Relaxed crystal structures

Li2BaO(O2) (P4/mmm), relaxed in r2SCAN:
{"group": "P4/mmm", "cell": {"a": 3.769, "c": 5.479}, "sites": [["Li", "2e", 0, 0.5, 0.5], ["Ba", "1a", 0, 0, 0], ["O", "1b", 0, 0, 0.5], ["O", "2h", 0.5, 0.5, 0.1383]]}

Ba2Sc2O5 (I4122), relaxed in r2SCAN:
{"group": "I4_122", "cell": {"a": 5.936, "c": 16.231}, "sites": [["Ba", "8f", 0.7414, 0.25, 0.125], ["Sc", "8d", 0.2686, 0.2686, 0], ["O", "4b", 0, 0, 0.5], ["O", "8c", 0, 0, 0.2636], ["O", "8f", 0.1915, 0.25, 0.125]]}

Ba3Sc4O9 (I4/mmm), relaxed in r2SCAN:
{"group": "I4/mmm", "cell": {"a": 4.099, "c": 29.145}, "sites": [["Ba", "2b", 0, 0, 0.5], ["Ba", "4e", 0, 0, 0.3653], ["Sc", "4e", 0, 0, 0.069], ["Sc", "4e", 0, 0, 0.2255], ["O", "2a", 0, 0, 0], ["O", "8g", 0, 0.5, 0.0777], ["O", "4e", 0, 0, 0.1622], ["O", "4d", 0, 0.5, 0.25]]}

Ba2Sc2O5 (P4/nmm), relaxed in r2SCAN:
{"group": "P4/nmm", "origin": 2, "cell": {"a": 4.084, "c": 17.342}, "sites": [["O", "2a", 0.75, 0.25, 0], ["Sc", "2c", 0.25, 0.25, 0.0415], ["O", "2c", 0.25, 0.25, 0.1481], ["Ba", "2c", 0.75, 0.75, 0.197], ["O", "4f", 0.75, 0.25, 0.2951], ["Sc", "2c", 0.25, 0.25, 0.313], ["O", "2c", 0.25, 0.25, 0.4287], ["Ba", "2c", 0.75, 0.75, 0.4177]]}

BaMg2O3 (I4/mmm), relaxed in r2SCAN:
{"group": "I4/mmm", "cell": {"a": 3.921, "c": 10.37}, "sites": [["Ba", "2b", 0, 0, 0.5], ["Mg", "4e", 0, 0, 0.1925], ["O", "2a", 0, 0, 0], ["O", "4d", 0, 0.5, 0.25]]}

Ba5Sc4O11 (I4/mmm), relaxed in r2SCAN:
{"group": "I4/mmm", "cell": {"a": 4.147, "c": 37.861}, "sites": [["Ba", "2b", 0, 0, 0.5], ["Ba", "4e", 0, 0, 0.3916], ["Ba", "4e", 0, 0, 0.2887], ["Sc", "4e", 0, 0, 0.0519], ["Sc", "4e", 0, 0, 0.1668], ["O", "2a", 0, 0, 0], ["O", "8g", 0, 0.5, 0.0606], ["O", "8g", 0, 0.5, 0.1569], ["O", "4e", 0, 0, 0.2184]]}
